Relaxed structures: In0.3125Al0.6875As0.1875P0.8125/Al0.9375Ga0.0625As on GaAs(001)

Each layer is strained to the substrate's lattice, and an alloy is one quasirandom cell.

A superlattice of the two layers (Al38As28GaIn9P20), relaxed in r2SCAN:
96
Lattice="7.9917 0 0 0 7.9917 0 0 0 33.8518" pbc="T T T"
Al 0.074 4.008 0.735
In 3.927 4.005 0.728
In 0.025 7.973 0.755
In 3.969 7.974 0.758
As 6.089 4.094 2.148
P 5.991 7.898 2.241
P 1.997 0.003 2.336
P 1.903 3.994 2.267
Al 1.984 2.002 3.621
Al 1.98 5.992 3.611
Al 6.002 6.018 3.626
In 5.999 1.984 3.652
P 3.997 5.996 4.933
P 7.984 6.008 4.95
P 0.109 1.988 5.056
P 3.883 1.995 5.052
Al 0.036 4.021 6.274
Al 3.957 4.027 6.287
Al 0.004 7.971 6.318
Al 3.99 7.959 6.332
P 1.988 4.099 7.594
P 1.979 7.891 7.611
P 6.016 0.008 7.678
As 6.001 3.984 7.658
In 1.983 2.004 9.025
Al 1.937 5.989 8.989
Al 6.058 6.02 9.027
Al 6.016 1.968 9.077
As 3.975 6.011 10.303
P 4.085 1.976 10.424
P 0.025 5.91 10.396
P 7.91 2.077 10.508
Al 0.042 4.023 11.861
In 3.952 3.994 11.912
In 0.012 7.957 11.917
In 3.978 7.986 11.965
As 6.104 4.117 13.336
P 1.883 3.994 13.389
P 6.003 7.882 13.439
P 1.98 0.007 13.506
Al 1.964 2.022 14.77
In 6.016 1.991 14.81
Al 1.972 5.975 14.761
Al 6.007 6.016 14.837
P 0.016 5.998 16.148
P 3.971 5.98 16.103
P 0.11 2.002 16.236
P 3.88 2.015 16.177
Al 3.96 7.98 17.445
Al 0.021 4.016 17.492
Al 3.969 4.012 17.47
Al 0.03 7.978 17.49
As 5.98 0 18.848
As 2.002 4.017 18.918
As 5.985 4 18.865
As 2.008 7.975 18.917
Al 2.001 2 20.302
Al 5.988 1.996 20.277
Al 2.002 5.996 20.334
Al 5.988 5.999 20.282
As 4.002 1.999 21.712
As 7.983 1.998 21.705
As 4.009 5.995 21.724
As 7.977 5.996 21.716
Al 4 0.002 23.128
Al 7.987 0.002 23.126
Al 4 3.995 23.129
Al 7.987 3.995 23.126
As 1.998 0.001 24.536
As 5.994 0.005 24.542
As 1.999 3.995 24.539
As 5.993 3.991 24.545
Al 2.002 1.995 25.954
Al 5.992 1.996 25.959
Al 2.002 5.996 25.951
Ga 5.992 5.995 25.956
As -0.001 1.995 27.36
As 3.999 1.989 27.375
As 0.003 5.994 27.366
As 3.995 6 27.381
Al 4.006 0.002 28.809
Al 7.986 0.002 28.774
Al 4.003 3.991 28.778
Al 7.989 3.992 28.768
As 1.979 0.005 30.193
As 6.017 0.001 30.229
As 1.996 3.986 30.175
As 6.001 3.991 30.194
Al 1.978 2.003 31.611
Al 6.021 2.013 31.637
Al 1.981 5.984 31.579
Al 6.02 5.974 31.627
As 3.975 6 32.943
As 3.987 1.984 32.973
As 0.032 5.894 33.04
As 0.017 2.088 33.075
